Relaxed structures from a DFT study of an adlayer of Cp on Si-terminated TiSi(210) (axes b < c < a)

They can include metastable forms and reference structures, such as a clean host or a free molecule. Learned potentials proposed many of the starting structures, and made any amorphous part.

A slab (C35H35Si64Ti64), relaxed in rev-vdW-DF2 with the first 72 atoms held:
198
Lattice="13.9654 0 0 -0.3216 13.9617 0 0 0 27.5" pbc="T T F"
Si 6.966 1.031 6
Si 13.211 1.752 6
Si 3.394 4.522 6
Si 9.639 5.242 6
Si -0.178 8.012 6
Si 6.067 8.733 6
Si 10.216 11.503 6
Si 2.496 12.223 6
Ti 4.547 0.161 6.142
Ti 8.825 2.804 6.142
Ti 0.975 3.652 6.142
Ti 5.253 6.295 6.142
Ti 11.369 7.142 6.142
Ti 1.682 9.785 6.142
Ti 7.797 10.633 6.142
Ti 12.075 13.275 6.142
Ti 1.365 0.478 6.636
Ti 5.644 3.121 6.636
Ti 11.759 3.969 6.636
Ti 2.072 6.612 6.636
Ti 8.187 7.459 6.636
Ti 12.466 10.102 6.636
Ti 4.616 10.95 6.636
Ti 8.894 13.593 6.636
Si 10.945 1.531 6.778
Si 3.225 2.251 6.778
Si 7.373 5.021 6.778
Si 13.618 5.742 6.778
Si 3.802 8.511 6.778
Si 10.047 9.232 6.778
Si 0.23 12.002 6.778
Si 6.475 12.723 6.778
Si 1.505 2.589 8.426
Si 7.75 3.309 8.426
Si 11.899 6.079 8.426
Si 4.179 6.8 8.426
Si 8.327 9.57 8.426
Si 0.607 10.29 8.426
Si 4.755 13.06 8.426
Si 11.001 13.781 8.426
Ti 6.936 0.871 8.568
Ti 13.052 1.719 8.568
Ti 3.365 4.362 8.568
Ti 9.48 5.209 8.568
Ti 13.758 7.852 8.568
Ti 5.908 8.7 8.568
Ti 10.186 11.343 8.568
Ti 2.336 12.19 8.568
Ti 3.755 1.188 9.062
Ti 9.87 2.036 9.062
Ti 0.183 4.679 9.062
Ti 6.298 5.526 9.062
Ti 10.577 8.169 9.062
Ti 2.727 9.017 9.062
Ti 7.005 11.66 9.062
Ti 13.12 12.507 9.062
Si 1.336 0.318 9.204
Si 5.484 3.088 9.204
Si 11.73 3.809 9.204
Si 1.913 6.579 9.204
Si 8.158 7.299 9.204
Si 12.306 10.069 9.204
Si 4.586 10.79 9.204
Si 8.735 13.559 9.204
Si 13.582 0.656 10.852
Si 5.862 1.377 10.852
Si 10.01 4.146 10.852
Si 2.29 4.867 10.852
Si 6.438 7.637 10.852
Si 12.683 8.357 10.852
Si 2.866 11.127 10.852
Si 9.112 11.848 10.852
Ti 1.432 2.459 11.043
Ti 7.619 3.239 11.032
Ti 11.85 5.921 11.008
Ti 4.027 6.743 11.008
Ti 8.26 9.438 11.047
Ti 4.674 12.927 11.048
Ti 10.868 13.703 11.039
Ti 0.479 10.216 11.053
Ti 8.032 0.173 11.407
Ti 12.316 2.789 11.441
Ti 4.425 3.618 11.427
Ti 0.883 7.151 11.421
Ti 5.178 9.777 11.39
Ti 1.594 13.251 11.434
Ti 8.7 6.234 11.476
Ti 11.24 10.589 11.479
Si 6.282 5.361 11.643
Si 10.429 8.122 11.594
Si 9.903 1.879 11.742
Si 3.581 1.199 11.766
Si 0.03 4.719 11.775
Si 2.766 8.856 11.787
Si 6.833 11.699 11.764
Si 13.142 12.337 11.781
Ti 5.728 1.329 13.333
Ti 6.405 7.49 13.322
Ti 12.507 8.346 13.334
Ti 13.523 0.557 13.359
Ti 9.945 4.037 13.364
Ti 2.178 4.821 13.392
Si 4.622 5.619 13.378
Si 10.738 6.489 13.426
Ti 2.782 11.005 13.36
Ti 8.977 11.78 13.352
Si 8.161 2.13 13.46
Si 0.328 3.03 13.533
Si 7.11 9.972 13.527
Si 11.429 12.652 13.523
Si 1.021 9.12 13.555
Si 3.583 13.457 13.555
Ti 9.26 8.686 13.705
Si 0.607 6.794 13.937
Si 4.754 9.441 13.859
Si 7.385 13.731 13.887
Si 12.006 2.638 14.004
Si 4.347 3.329 14.001
Ti 6.839 4.262 13.977
Si 1.234 13.027 13.955
Si 8.486 6.241 14.104
Si 11.075 10.368 14.095
Ti 10.285 0.718 14.364
Ti 2.379 1.645 14.426
Ti 3.177 7.472 14.448
Ti 5.567 11.967 14.474
Ti 12.645 5.172 14.571
Ti 13.558 11.083 14.6
H 8.016 3.694 15.62
H 2.461 4.916 15.887
H 5.102 5.515 16.055
C 2.888 5.893 16.105
H 9.579 12.22 16.099
H 13.919 1.14 16.21
C 7.16 4.076 16.229
C 4.272 6.199 16.207
H 10.52 6.807 16.216
C 9.722 13.293 16.224
C 1.005 1.404 16.314
H 0.957 3.626 16.279
H 0.819 8.891 16.295
H 3.792 10.232 16.266
H 11.952 13.514 16.3
H 7.963 0.166 16.392
C 9.029 0.322 16.355
C 1.534 2.72 16.375
H 10.364 4.144 16.408
C 11.357 6.138 16.394
H 6.461 9.716 16.413
C 4.582 10.957 16.384
C 10.972 13.958 16.355
C 2.093 0.506 16.487
H 5.992 2.18 16.523
C 11.279 4.725 16.473
C 2.163 7.047 16.519
H 12.074 9.079 16.474
C 0.244 9.784 16.481
C 12.802 9.878 16.548
C 5.975 10.685 16.456
C 4.4 12.349 16.516
H 3.45 12.854 16.51
C 3.277 1.27 16.639
C 11.035 1.366 16.572
C 9.643 1.575 16.564
C 2.93 2.634 16.584
C 12.7 6.52 16.601
C 4.395 7.542 16.617
H 13.081 7.529 16.637
C 6.643 11.916 16.631
H 1.692 13.395 16.573
H 3.631 3.448 16.741
H 1.099 7.108 16.68
C 0.786 11.078 16.664
H 1.843 11.318 16.704
C 5.668 12.95 16.671
H 6.17 0.045 16.848
H 4.276 0.891 16.805
H 11.782 2.107 16.785
H 9.109 2.5 16.76
C 12.589 4.245 16.759
C 13.459 5.349 16.832
H 5.334 8.048 16.809
C 3.091 8.065 16.816
C 12.466 11.23 16.777
H 7.708 12.023 16.778
C 13.665 11.977 16.845
C 6.291 3.146 16.921
H 11.462 11.598 16.939
H 12.915 3.238 16.978
H 8.021 6.038 16.95
C 7.376 5.181 17.141
H 0.536 5.304 17.121
H -0.227 13.031 17.087
H 2.833 9.032 17.234
C 5.916 3.715 18.127
C 6.592 4.973 18.262
H 5.221 3.29 18.851
H 6.487 5.656 19.105

A slab (C40H40Si64Ti64), relaxed in rev-vdW-DF2 with the first 72 atoms held:
208
Lattice="13.9654 0 0 -0.3216 13.9617 0 0 0 27.5" pbc="T T F"
Si 6.966 1.031 6
Si 13.211 1.752 6
Si 3.394 4.522 6
Si 9.639 5.242 6
Si -0.178 8.012 6
Si 6.067 8.733 6
Si 10.216 11.503 6
Si 2.496 12.223 6
Ti 4.547 0.161 6.142
Ti 8.825 2.804 6.142
Ti 0.975 3.652 6.142
Ti 5.253 6.295 6.142
Ti 11.369 7.142 6.142
Ti 1.682 9.785 6.142
Ti 7.797 10.633 6.142
Ti 12.075 13.275 6.142
Ti 1.365 0.478 6.636
Ti 5.644 3.121 6.636
Ti 11.759 3.969 6.636
Ti 2.072 6.612 6.636
Ti 8.187 7.459 6.636
Ti 12.466 10.102 6.636
Ti 4.616 10.95 6.636
Ti 8.894 13.593 6.636
Si 10.945 1.531 6.778
Si 3.225 2.251 6.778
Si 7.373 5.021 6.778
Si 13.618 5.742 6.778
Si 3.802 8.511 6.778
Si 10.047 9.232 6.778
Si 0.23 12.002 6.778
Si 6.475 12.723 6.778
Si 1.505 2.589 8.426
Si 7.75 3.309 8.426
Si 11.899 6.079 8.426
Si 4.179 6.8 8.426
Si 8.327 9.57 8.426
Si 0.607 10.29 8.426
Si 4.755 13.06 8.426
Si 11.001 13.781 8.426
Ti 6.936 0.871 8.568
Ti 13.052 1.719 8.568
Ti 3.365 4.362 8.568
Ti 9.48 5.209 8.568
Ti 13.758 7.852 8.568
Ti 5.908 8.7 8.568
Ti 10.186 11.343 8.568
Ti 2.336 12.19 8.568
Ti 3.755 1.188 9.062
Ti 9.87 2.036 9.062
Ti 0.183 4.679 9.062
Ti 6.298 5.526 9.062
Ti 10.577 8.169 9.062
Ti 2.727 9.017 9.062
Ti 7.005 11.66 9.062
Ti 13.12 12.507 9.062
Si 1.336 0.318 9.204
Si 5.484 3.088 9.204
Si 11.73 3.809 9.204
Si 1.913 6.579 9.204
Si 8.158 7.299 9.204
Si 12.306 10.069 9.204
Si 4.586 10.79 9.204
Si 8.735 13.559 9.204
Si 13.582 0.656 10.852
Si 5.862 1.377 10.852
Si 10.01 4.146 10.852
Si 2.29 4.867 10.852
Si 6.438 7.637 10.852
Si 12.683 8.357 10.852
Si 2.866 11.127 10.852
Si 9.112 11.848 10.852
Ti 1.446 2.445 11.012
Ti 7.615 3.234 11.029
Ti 11.83 5.947 11.027
Ti 4.036 6.739 11.019
Ti 8.252 9.441 11.036
Ti 0.48 10.213 11.04
Ti 4.683 12.924 11.044
Ti 10.872 13.701 11.036
Ti 8.026 0.16 11.415
Ti 12.299 2.77 11.428
Ti 4.428 3.627 11.428
Ti 8.719 6.255 11.432
Ti 5.181 9.769 11.41
Ti 11.267 10.633 11.428
Ti 1.598 13.255 11.424
Ti 0.858 7.121 11.456
Si 9.896 1.867 11.738
Si 0.022 4.668 11.667
Si 6.283 5.358 11.666
Si 10.403 8.199 11.736
Si 3.585 1.211 11.755
Si 2.767 8.851 11.773
Si 6.837 11.689 11.784
Si 13.154 12.341 11.766
Ti 5.727 1.334 13.348
Ti 9.97 4.023 13.334
Ti 6.41 7.458 13.338
Ti 12.559 8.33 13.336
Ti 13.524 0.537 13.365
Si 0.318 2.991 13.423
Ti 2.127 4.839 13.372
Si 4.596 5.618 13.423
Si 10.737 6.495 13.45
Ti 2.833 11.004 13.365
Ti 8.992 11.782 13.361
Si 8.174 2.126 13.463
Si 1.054 9.152 13.523
Si 7.155 9.943 13.524
Si 11.439 12.623 13.516
Si 3.573 13.486 13.504
Si 4.813 9.428 13.902
Si 7.403 13.722 13.911
Si 12 2.632 13.996
Si 4.282 3.32 14.003
Ti 6.765 4.193 14.02
Ti 12.808 5.128 14.013
Si 8.463 6.067 13.976
Si 0.675 6.883 14.03
Si 11.073 10.314 13.969
Si 1.263 13.05 13.955
Ti 10.29 0.686 14.353
Ti 2.299 1.667 14.426
Ti 3.19 7.483 14.536
Ti 9.22 8.545 14.45
Ti 13.593 11.12 14.52
Ti 5.522 11.991 14.462
H 12.345 6.317 15.721
H 8.014 4.022 15.8
H 2.185 4.999 15.931
H 10.157 4.769 16.026
H 13.744 1.192 16.134
H 6.634 1.765 16.059
H 6.796 7.953 16.096
H 3.422 10.477 16.092
H 3.258 13.15 16.143
C 0.822 1.477 16.247
H 0.676 3.69 16.243
C 12.334 5.334 16.249
H 4.867 5.4 16.156
C 2.689 5.928 16.181
H 1.088 9.07 16.205
H 9.564 12.238 16.182
C 1.308 2.81 16.306
C 7.028 3.954 16.307
C 4.085 6.134 16.314
C 7.839 8.189 16.282
H 12.396 8.937 16.309
C 4.236 11.172 16.267
C 4.149 12.577 16.32
C 9.741 13.31 16.259
H 11.969 13.487 16.273
C 11.005 13.96 16.339
C 9.067 0.358 16.384
C 8.879 7.231 16.433
C 8.421 9.476 16.437
C 12.989 9.84 16.414
C 0.432 9.898 16.394
H 7.925 10.428 16.37
H 8.001 0.204 16.468
C 1.917 0.61 16.503
C 11.105 1.386 16.512
C 9.711 1.609 16.523
H 8.764 6.157 16.514
C 5.581 10.81 16.54
C 2.699 2.755 16.573
C 11.058 4.756 16.642
C 2.027 7.122 16.583
H 5.952 9.801 16.644
C 0.837 11.229 16.623
C 5.426 13.097 16.609
H 1.532 13.506 16.645
C 3.075 1.402 16.677
H 11.856 2.151 16.684
H 9.209 2.559 16.667
C 6.494 2.654 16.67
H 3.382 3.58 16.748
H 0.957 7.235 16.715
C 10.09 7.921 16.668
C 9.799 9.3 16.682
C 12.517 11.159 16.654
H 1.857 11.57 16.732
C 6.318 12.004 16.744
H 5.989 0.18 16.757
C 4.283 7.459 16.755
H 11.496 11.489 16.783
C 13.635 12.011 16.784
H 4.078 1.063 16.892
H 11.041 7.44 16.877
C 3.02 8.072 16.921
H 10.491 10.089 16.924
H 5.232 7.904 17.024
H 7.357 12.085 17.043
H 13.603 13.058 17.057
H 2.846 9.056 17.342
C 6.741 4.82 17.431
C 13.197 5.176 17.403
H 0.248 5.542 17.505
H 7.027 5.862 17.535
C 5.858 2.76 17.895
C 11.178 4.222 17.91
H 5.34 1.968 18.436
C 6.009 4.103 18.362
C 12.509 4.475 18.378
H 10.403 3.694 18.464
H 12.907 4.174 19.346
H 5.612 4.496 19.297

A slab (C40H40Si64Ti64), relaxed in rev-vdW-DF2 with the first 72 atoms held:
208
Lattice="13.9654 0 0 -0.3216 13.9617 0 0 0 27.5" pbc="T T F"
Si 6.966 1.031 6
Si 13.211 1.752 6
Si 3.394 4.522 6
Si 9.639 5.242 6
Si -0.178 8.012 6
Si 6.067 8.733 6
Si 10.216 11.503 6
Si 2.496 12.223 6
Ti 4.547 0.161 6.142
Ti 8.825 2.804 6.142
Ti 0.975 3.652 6.142
Ti 5.253 6.295 6.142
Ti 11.369 7.142 6.142
Ti 1.682 9.785 6.142
Ti 7.797 10.633 6.142
Ti 12.075 13.275 6.142
Ti 1.365 0.478 6.636
Ti 5.644 3.121 6.636
Ti 11.759 3.969 6.636
Ti 2.072 6.612 6.636
Ti 8.187 7.459 6.636
Ti 12.466 10.102 6.636
Ti 4.616 10.95 6.636
Ti 8.894 13.593 6.636
Si 10.945 1.531 6.778
Si 3.225 2.251 6.778
Si 7.373 5.021 6.778
Si 13.618 5.742 6.778
Si 3.802 8.511 6.778
Si 10.047 9.232 6.778
Si 0.23 12.002 6.778
Si 6.475 12.723 6.778
Si 1.505 2.589 8.426
Si 7.75 3.309 8.426
Si 11.899 6.079 8.426
Si 4.179 6.8 8.426
Si 8.327 9.57 8.426
Si 0.607 10.29 8.426
Si 4.755 13.06 8.426
Si 11.001 13.781 8.426
Ti 6.936 0.871 8.568
Ti 13.052 1.719 8.568
Ti 3.365 4.362 8.568
Ti 9.48 5.209 8.568
Ti 13.758 7.852 8.568
Ti 5.908 8.7 8.568
Ti 10.186 11.343 8.568
Ti 2.336 12.19 8.568
Ti 3.755 1.188 9.062
Ti 9.87 2.036 9.062
Ti 0.183 4.679 9.062
Ti 6.298 5.526 9.062
Ti 10.577 8.169 9.062
Ti 2.727 9.017 9.062
Ti 7.005 11.66 9.062
Ti 13.12 12.507 9.062
Si 1.336 0.318 9.204
Si 5.484 3.088 9.204
Si 11.73 3.809 9.204
Si 1.913 6.579 9.204
Si 8.158 7.299 9.204
Si 12.306 10.069 9.204
Si 4.586 10.79 9.204
Si 8.735 13.559 9.204
Si 13.582 0.656 10.852
Si 5.862 1.377 10.852
Si 10.01 4.146 10.852
Si 2.29 4.867 10.852
Si 6.438 7.637 10.852
Si 12.683 8.357 10.852
Si 2.866 11.127 10.852
Si 9.112 11.848 10.852
Ti 1.421 2.465 11.036
Ti 7.622 3.228 11.034
Ti 11.821 5.951 11.036
Ti 4.036 6.736 11.017
Ti 8.252 9.444 11.032
Ti 4.675 12.928 11.04
Ti 10.871 13.698 11.038
Ti 0.483 10.208 11.05
Ti 8.033 0.166 11.401
Ti 12.318 2.791 11.419
Ti 4.429 3.625 11.419
Ti 0.887 7.152 11.413
Ti 5.183 9.774 11.394
Ti 11.266 10.63 11.416
Ti 1.591 13.252 11.418
Ti 8.716 6.249 11.455
Si 3.568 1.216 11.743
Si 6.288 5.35 11.652
Si 9.908 1.863 11.75
Si 0.01 4.727 11.766
Si 10.397 8.199 11.755
Si 2.774 8.851 11.777
Si 6.827 11.703 11.772
Si 13.154 12.332 11.766
Ti 13.518 0.528 13.349
Ti 5.706 1.321 13.34
Ti 9.944 4.013 13.341
Ti 6.428 7.446 13.332
Ti 12.544 8.317 13.345
Ti 2.157 4.813 13.388
Si 4.615 5.605 13.395
Ti 2.817 10.98 13.381
Ti 8.976 11.771 13.357
Si 8.154 2.103 13.464
Si 0.293 3.003 13.491
Si 10.743 6.487 13.491
Si 1.042 9.095 13.537
Si 7.127 9.941 13.467
Si 11.428 12.612 13.504
Si 3.545 13.476 13.464
Si 11.954 2.532 13.95
Si 0.571 6.763 13.91
Si 4.809 9.399 13.876
Si 11.036 10.287 13.937
Si 1.234 13.028 13.948
Si 7.329 13.67 13.862
Si 4.292 3.31 13.986
Ti 6.781 4.193 14
Si 8.479 6.086 14.03
Ti 10.207 0.62 14.372
Ti 2.323 1.62 14.433
Ti 3.164 7.469 14.444
Ti 5.442 11.947 14.445
Ti 12.663 5.044 14.534
Ti 9.151 8.589 14.51
Ti 13.557 11.083 14.502
H 7.985 3.978 15.792
H 2.284 4.931 15.791
H 3.218 10.472 15.925
C 2.726 5.893 16.046
H 10.431 6.325 16.044
H 6.647 8.007 15.957
H 7.602 10.559 16.047
H 9.408 12.089 16.015
H 3.123 13.142 15.97
H 13.801 1.244 16.132
H 6.622 1.702 16.069
H 0.922 3.702 16.103
H 4.919 5.433 16.104
C 4.109 6.142 16.238
C 7.647 8.329 16.235
H 12.203 8.985 16.22
C 4.04 11.149 16.151
C 3.985 12.554 16.215
C 9.582 13.151 16.176
C 8.896 0.179 16.346
C 0.887 1.49 16.274
C 1.461 2.791 16.284
H 10.484 3.704 16.269
C 6.999 3.896 16.3
C 11.299 5.761 16.314
H 0.939 8.998 16.261
C 8.132 9.663 16.308
H 11.818 13.373 16.268
C 10.837 13.804 16.346
H 7.83 0.006 16.375
C 11.339 4.359 16.396
C 0.299 9.846 16.417
C 12.854 9.836 16.377
H 0.942 7.147 16.547
C 2.014 7.059 16.455
C 5.351 10.755 16.53
C 1.93 0.578 16.559
C 10.909 1.203 16.613
C 9.517 1.42 16.602
C 2.839 2.676 16.569
C 12.583 6.276 16.599
C 8.707 7.472 16.624
C 12.413 11.164 16.592
C 5.25 13.043 16.598
C 3.129 1.311 16.721
C 6.487 2.593 16.679
H 3.56 3.475 16.715
C 12.666 3.995 16.736
H 12.865 7.319 16.659
C 4.247 7.458 16.718
C 9.467 9.619 16.747
H 5.694 9.742 16.666
C 0.73 11.17 16.653
H 11.394 11.5 16.671
H 1.488 13.482 16.727
H 5.84 0.119 16.751
H 8.985 2.344 16.812
H 8.64 6.398 16.759
C 2.963 8.032 16.846
H 1.753 11.489 16.801
C 6.095 11.929 16.803
C 13.546 11.988 16.758
H 11.664 1.931 16.854
C 13.43 5.176 16.864
C 9.829 8.276 16.939
H 4.101 0.92 16.973
H 13.05 3.009 16.951
H 5.173 7.916 17.04
H 10.083 10.47 16.988
H 13.535 13.041 17.009
H 0.491 5.229 17.205
H 7.106 11.98 17.192
H 10.77 7.928 17.345
H 2.749 9.007 17.27
C 6.712 4.764 17.422
H 6.964 5.816 17.509
C 5.872 2.695 17.915
C 6.006 4.044 18.37
H 5.373 1.899 18.467
H 5.614 4.438 19.307

A slab (C40H40Si64Ti64), relaxed in rev-vdW-DF2 with the first 72 atoms held:
208
Lattice="13.9654 0 0 -0.3216 13.9617 0 0 0 27.5" pbc="T T F"
Si 6.966 1.031 6
Si 13.211 1.752 6
Si 3.394 4.522 6
Si 9.639 5.242 6
Si -0.178 8.012 6
Si 6.067 8.733 6
Si 10.216 11.503 6
Si 2.496 12.223 6
Ti 4.547 0.161 6.142
Ti 8.825 2.804 6.142
Ti 0.975 3.652 6.142
Ti 5.253 6.295 6.142
Ti 11.369 7.142 6.142
Ti 1.682 9.785 6.142
Ti 7.797 10.633 6.142
Ti 12.075 13.275 6.142
Ti 1.365 0.478 6.636
Ti 5.644 3.121 6.636
Ti 11.759 3.969 6.636
Ti 2.072 6.612 6.636
Ti 8.187 7.459 6.636
Ti 12.466 10.102 6.636
Ti 4.616 10.95 6.636
Ti 8.894 13.593 6.636
Si 10.945 1.531 6.778
Si 3.225 2.251 6.778
Si 7.373 5.021 6.778
Si 13.618 5.742 6.778
Si 3.802 8.511 6.778
Si 10.047 9.232 6.778
Si 0.23 12.002 6.778
Si 6.475 12.723 6.778
Si 1.505 2.589 8.426
Si 7.75 3.309 8.426
Si 11.899 6.079 8.426
Si 4.179 6.8 8.426
Si 8.327 9.57 8.426
Si 0.607 10.29 8.426
Si 4.755 13.06 8.426
Si 11.001 13.781 8.426
Ti 6.936 0.871 8.568
Ti 13.052 1.719 8.568
Ti 3.365 4.362 8.568
Ti 9.48 5.209 8.568
Ti 13.758 7.852 8.568
Ti 5.908 8.7 8.568
Ti 10.186 11.343 8.568
Ti 2.336 12.19 8.568
Ti 3.755 1.188 9.062
Ti 9.87 2.036 9.062
Ti 0.183 4.679 9.062
Ti 6.298 5.526 9.062
Ti 10.577 8.169 9.062
Ti 2.727 9.017 9.062
Ti 7.005 11.66 9.062
Ti 13.12 12.507 9.062
Si 1.336 0.318 9.204
Si 5.484 3.088 9.204
Si 11.73 3.809 9.204
Si 1.913 6.579 9.204
Si 8.158 7.299 9.204
Si 12.306 10.069 9.204
Si 4.586 10.79 9.204
Si 8.735 13.559 9.204
Si 13.582 0.656 10.852
Si 5.862 1.377 10.852
Si 10.01 4.146 10.852
Si 2.29 4.867 10.852
Si 6.438 7.637 10.852
Si 12.683 8.357 10.852
Si 2.866 11.127 10.852
Si 9.112 11.848 10.852
Ti 1.449 2.444 11.015
Ti 7.621 3.23 11.032
Ti 11.833 5.944 11.024
Ti 4.037 6.74 11.019
Ti 8.256 9.44 11.034
Ti 0.479 10.214 11.043
Ti 4.683 12.925 11.043
Ti 10.873 13.699 11.036
Ti 8.028 0.163 11.423
Ti 12.312 2.777 11.403
Ti 4.43 3.629 11.426
Ti 8.722 6.259 11.425
Ti 5.183 9.771 11.405
Ti 11.261 10.633 11.434
Ti 1.596 13.253 11.431
Ti 0.859 7.12 11.472
Si 0.028 4.671 11.672
Si 6.288 5.357 11.665
Si 10.411 8.188 11.728
Si 3.589 1.212 11.759
Si 9.91 1.866 11.75
Si 2.768 8.852 11.777
Si 6.84 11.691 11.781
Si 13.151 12.34 11.765
Ti 5.739 1.335 13.345
Ti 9.977 4.031 13.331
Ti 6.411 7.462 13.334
Ti 12.563 8.321 13.346
Ti 13.531 0.532 13.357
Si 0.329 2.982 13.424
Ti 2.133 4.842 13.378
Si 4.602 5.621 13.42
Ti 2.831 11.014 13.364
Ti 8.997 11.783 13.363
Si 8.189 2.126 13.481
Si 10.755 6.488 13.455
Si 1.056 9.152 13.53
Si 7.158 9.948 13.514
Si 11.44 12.639 13.533
Si 3.582 13.495 13.513
Si 11.976 2.579 13.917
Si 4.816 9.438 13.889
Si 7.434 13.739 13.939
Si 4.298 3.325 13.998
Ti 6.776 4.198 14.025
Ti 12.812 5.136 14.009
Si 8.468 6.066 13.957
Si 11.113 10.336 13.98
Si 1.278 13.084 13.977
Si 0.67 6.884 14.067
Ti 10.279 0.674 14.431
Ti 9.247 8.564 14.364
Ti 5.547 12.003 14.443
Ti 2.321 1.696 14.471
Ti 3.212 7.496 14.53
Ti 13.618 11.137 14.536
H 8.061 4.005 15.778
H 13.017 4.009 15.79
H 2.271 5.018 15.943
H 10.367 4.051 16.035
H 6.615 1.797 16.1
H 6.886 7.896 16.119
H 3.468 10.479 16.09
H 4.944 5.444 16.152
C 2.76 5.954 16.192
C 7.936 8.143 16.241
H 1.159 9.111 16.211
H 9.646 12.23 16.238
H 3.312 13.15 16.176
H 13.823 1.308 16.283
C 7.083 3.976 16.305
C 12.464 4.856 16.265
C 4.155 6.172 16.31
C 8.996 7.192 16.285
C 4.287 11.168 16.258
C 4.205 12.573 16.331
C 9.794 13.305 16.335
H 12.017 13.543 16.311
C 11.362 0.027 16.401
C 0.911 1.562 16.363
C 1.444 2.877 16.397
H 0.857 3.786 16.367
H 8.908 6.114 16.356
H 12.486 8.95 16.384
C 8.51 9.427 16.418
C 0.502 9.938 16.404
H 8 10.375 16.439
C 9.095 0.322 16.481
C 10.215 7.888 16.471
C 13.061 9.866 16.458
C 5.636 10.799 16.502
H 8.033 0.146 16.564
C 1.991 0.663 16.569
C 11.104 1.406 16.595
C 9.704 1.588 16.631
C 2.842 2.785 16.6
C 11.083 4.605 16.643
C 2.09 7.143 16.591
H 11.185 7.41 16.579
C 9.904 9.26 16.574
H 6.01 9.789 16.577
C 0.9 11.274 16.609
C 5.488 13.084 16.606
C 3.18 1.421 16.692
C 6.516 2.699 16.7
H 3.55 3.593 16.747
H 1.019 7.251 16.726
C 4.345 7.5 16.743
C 12.581 11.183 16.695
H 1.919 11.626 16.693
C 6.379 11.987 16.709
H 1.582 13.562 16.714
H 6.057 0.165 16.766
H 11.835 2.192 16.758
H 9.171 2.515 16.809
H 10.594 10.051 16.809
C -0.272 12.047 16.787
H 4.18 1.054 16.867
C 3.078 8.102 16.918
H 11.561 11.504 16.856
H 5.291 7.956 17.002
H 7.425 12.06 16.985
H 13.658 13.097 17.046
H 2.9 9.086 17.338
C 6.85 4.867 17.422
C 13.064 5.508 17.41
H 0.155 5.717 17.542
H 7.174 5.9 17.503
C 5.912 2.843 17.937
C 10.852 5.152 17.89
C 6.118 4.188 18.381
H 9.9 5.164 18.42
C 12.084 5.707 18.369
H 5.377 2.077 18.497
H 5.754 4.606 19.318
H 12.227 6.19 19.335
